Relaxed structures from a DFT study of the bcc W(110) / 15.1 O atoms per nm² / fcc Cu(111) junction

They can include metastable forms and reference structures, such as a clean host or a free molecule. Learned potentials proposed many of the starting structures, and made any amorphous part.

One of the parted halves (Cu90), relaxed in r2SCAN with the first 36 atoms held:
90
Lattice="8.8611 0 0 -2.2153 11.2348 0 0 0 34" pbc="T T F"
Cu 3.989 0.175 24.952
Cu 8.42 0.175 24.952
Cu 1.774 1.423 24.952
Cu 6.204 1.423 24.952
Cu -0.441 2.671 24.952
Cu 3.989 2.671 24.952
Cu 1.774 3.92 24.952
Cu 6.204 3.92 24.952
Cu -0.441 5.168 24.952
Cu 3.989 5.168 24.952
Cu 1.774 6.416 24.952
Cu 6.204 6.416 24.952
Cu -0.441 7.665 24.952
Cu 3.989 7.665 24.952
Cu 1.774 8.913 24.952
Cu 6.204 8.913 24.952
Cu -0.441 10.161 24.952
Cu 3.989 10.161 24.952
Cu 2.541 0.175 27.017
Cu 6.971 0.175 27.017
Cu 0.325 1.423 27.017
Cu 4.756 1.423 27.017
Cu 2.541 2.671 27.017
Cu 6.971 2.671 27.017
Cu 0.325 3.92 27.017
Cu 4.756 3.92 27.017
Cu 2.541 5.168 27.017
Cu 6.971 5.168 27.017
Cu 0.325 6.416 27.017
Cu 4.756 6.416 27.017
Cu 2.541 7.665 27.017
Cu 6.971 7.665 27.017
Cu 0.325 8.913 27.017
Cu 4.756 8.913 27.017
Cu -1.89 10.161 27.017
Cu 2.541 10.161 27.017
Cu 3.911 0.169 18.794
Cu 8.341 0.17 18.795
Cu 1.696 1.418 18.794
Cu 6.126 1.418 18.795
Cu -0.52 2.666 18.795
Cu 3.911 2.666 18.795
Cu 1.696 3.915 18.795
Cu 6.126 3.915 18.795
Cu -0.519 5.163 18.795
Cu 3.911 5.163 18.795
Cu 1.696 6.411 18.794
Cu 6.127 6.411 18.795
Cu -0.519 7.66 18.794
Cu 3.911 7.659 18.795
Cu 1.696 8.908 18.794
Cu 6.127 8.908 18.795
Cu -0.519 10.156 18.794
Cu 3.911 10.156 18.795
Cu 2.462 0.174 20.836
Cu 6.893 0.173 20.836
Cu 0.247 1.422 20.836
Cu 4.678 1.422 20.836
Cu 2.462 2.67 20.836
Cu 6.893 2.67 20.837
Cu 0.247 3.919 20.836
Cu 4.678 3.918 20.836
Cu 2.462 5.167 20.837
Cu 6.892 5.167 20.836
Cu 0.247 6.415 20.836
Cu 4.678 6.415 20.836
Cu 2.462 7.664 20.836
Cu 6.893 7.663 20.836
Cu 0.247 8.912 20.836
Cu 4.678 8.912 20.837
Cu -1.968 10.16 20.836
Cu 2.463 10.16 20.836
Cu 1.01 0.174 22.895
Cu 5.441 0.174 22.895
Cu 3.226 1.423 22.895
Cu 7.656 1.422 22.895
Cu 1.011 2.671 22.895
Cu 5.441 2.671 22.895
Cu 3.226 3.919 22.894
Cu 7.656 3.919 22.895
Cu 1.01 5.167 22.895
Cu 5.441 5.167 22.895
Cu -1.205 6.415 22.895
Cu 3.225 6.416 22.895
Cu 1.01 7.664 22.894
Cu 5.441 7.664 22.895
Cu -1.205 8.912 22.895
Cu 3.225 8.912 22.894
Cu 1.011 10.161 22.895
Cu 5.441 10.161 22.895

One of the parted halves (O14W69), relaxed in r2SCAN with the first 28 atoms held:
83
Lattice="8.8611 0 0 -2.2153 11.2348 0 0 0 34" pbc="T T F"
W 2.215 0 6.5
W 6.646 0 6.5
W 0 1.605 6.5
W 4.431 1.605 6.5
W 2.215 3.21 6.5
W 6.646 3.21 6.5
W 0 4.815 6.5
W 4.431 4.815 6.5
W 2.215 6.42 6.5
W 6.646 6.42 6.5
W 0 8.025 6.5
W 4.431 8.025 6.5
W 2.215 9.63 6.5
W 6.646 9.63 6.5
W 0 0 8.741
W 4.431 0 8.741
W 2.215 1.605 8.741
W 6.646 1.605 8.741
W 0 3.21 8.741
W 4.431 3.21 8.741
W 2.215 4.815 8.741
W 6.646 4.815 8.741
W 0 6.42 8.741
W 4.431 6.42 8.741
W 2.215 8.025 8.741
W 6.646 8.025 8.741
W 0 9.63 8.741
W 4.431 9.63 8.741
W 2.221 0.005 10.971
W 6.65 0.014 10.989
W 0.007 1.615 10.986
W 4.431 1.603 10.982
W 2.213 3.208 10.987
W 6.656 3.212 10.993
W 0.014 4.815 10.983
W 4.429 4.815 10.973
W 2.215 6.415 10.976
W 6.654 6.413 10.987
W 0.008 8.023 10.979
W 4.435 8.029 10.967
W 2.218 9.63 10.974
W 6.65 9.639 10.969
W 2.23 1.623 13.242
W 4.478 3.202 13.229
W 2.238 4.809 13.226
W 6.676 4.809 13.205
W 4.465 6.412 13.212
W 2.234 8 13.227
W 6.673 8.045 13.197
W 0.026 9.646 13.209
W 4.447 9.612 13.215
W -2.196 11.233 13.219
W 2.249 11.233 13.225
W 6.677 1.601 13.253
W -0.012 3.227 13.302
W 0.007 6.402 13.264
W 2.294 0.01 15.422
W 2.327 3.222 15.414
W 4.631 4.826 15.425
W 2.29 6.353 15.421
W 6.723 6.605 15.419
W 4.486 8.026 15.447
W 0.104 8.059 15.448
W 6.742 9.66 15.438
W 4.602 1.538 15.499
W 2.288 9.616 15.459
W 4.516 11.166 15.454
W -0.018 1.662 15.565
W -0.315 4.667 15.772
O 6.513 4.81 16.291
O 4.083 3.226 16.524
O 1.673 1.6 16.6
O 1.49 4.785 16.551
O 3.915 6.371 16.606
O 1.693 7.989 16.623
O 6.102 8.082 16.647
O -0.52 9.655 16.631
O 1.665 11.206 16.619
O 6.087 1.339 16.667
O 8.245 3.023 16.688
O -0.544 6.513 16.653
O 3.88 9.577 16.657
O 6.123 11.204 16.656

One of the parted halves (Cu90O), relaxed in r2SCAN with the first 36 atoms held:
91
Lattice="8.8611 0 0 -2.2153 11.2348 0 0 0 34" pbc="T T F"
Cu 3.989 0.175 24.952
Cu 8.42 0.175 24.952
Cu 1.774 1.423 24.952
Cu 6.204 1.423 24.952
Cu -0.441 2.671 24.952
Cu 3.989 2.671 24.952
Cu 1.774 3.92 24.952
Cu 6.204 3.92 24.952
Cu -0.441 5.168 24.952
Cu 3.989 5.168 24.952
Cu 1.774 6.416 24.952
Cu 6.204 6.416 24.952
Cu -0.441 7.665 24.952
Cu 3.989 7.665 24.952
Cu 1.774 8.913 24.952
Cu 6.204 8.913 24.952
Cu -0.441 10.161 24.952
Cu 3.989 10.161 24.952
Cu 2.541 0.175 27.017
Cu 6.971 0.175 27.017
Cu 0.325 1.423 27.017
Cu 4.756 1.423 27.017
Cu 2.541 2.671 27.017
Cu 6.971 2.671 27.017
Cu 0.325 3.92 27.017
Cu 4.756 3.92 27.017
Cu 2.541 5.168 27.017
Cu 6.971 5.168 27.017
Cu 0.325 6.416 27.017
Cu 4.756 6.416 27.017
Cu 2.541 7.665 27.017
Cu 6.971 7.665 27.017
Cu 0.325 8.913 27.017
Cu 4.756 8.913 27.017
Cu -1.89 10.161 27.017
Cu 2.541 10.161 27.017
O 3.148 1.428 17.643
Cu 3.953 0.109 18.699
Cu 1.604 1.423 18.698
Cu 3.958 2.742 18.699
Cu 8.32 0.163 18.808
Cu 6.165 1.426 18.82
Cu 8.32 2.687 18.805
Cu 6.144 3.944 18.807
Cu 1.67 3.96 18.813
Cu -0.522 5.178 18.798
Cu 3.919 5.198 18.809
Cu 1.699 6.423 18.8
Cu 6.134 6.427 18.802
Cu -0.516 7.655 18.802
Cu 3.917 7.663 18.804
Cu 1.702 8.887 18.808
Cu 6.12 8.907 18.8
Cu -0.548 10.121 18.816
Cu 3.927 10.144 18.808
Cu 2.462 0.181 20.812
Cu 0.261 1.427 20.806
Cu 4.666 1.426 20.815
Cu 2.463 2.67 20.811
Cu 6.882 2.679 20.849
Cu 0.246 3.922 20.842
Cu 4.668 3.91 20.808
Cu 2.465 5.169 20.843
Cu 6.898 5.179 20.848
Cu 0.252 6.421 20.846
Cu 6.896 7.669 20.846
Cu 0.249 8.916 20.842
Cu -1.971 10.167 20.844
Cu 2.452 10.177 20.807
Cu 6.881 0.178 20.85
Cu 4.685 6.423 20.851
Cu 2.471 7.665 20.85
Cu 4.681 8.913 20.852
Cu 1.012 0.181 22.891
Cu 5.435 0.179 22.894
Cu 3.224 1.427 22.887
Cu 7.662 1.427 22.888
Cu 1.013 2.673 22.89
Cu 5.435 2.672 22.893
Cu 3.225 3.919 22.889
Cu 7.656 3.92 22.893
Cu 1.01 5.171 22.899
Cu 5.438 5.163 22.888
Cu -1.205 6.42 22.903
Cu 3.227 6.416 22.899
Cu 1.01 7.672 22.898
Cu 5.443 7.666 22.906
Cu -1.205 8.918 22.899
Cu 3.222 8.923 22.891
Cu 1.009 10.169 22.889
Cu 5.44 10.167 22.897
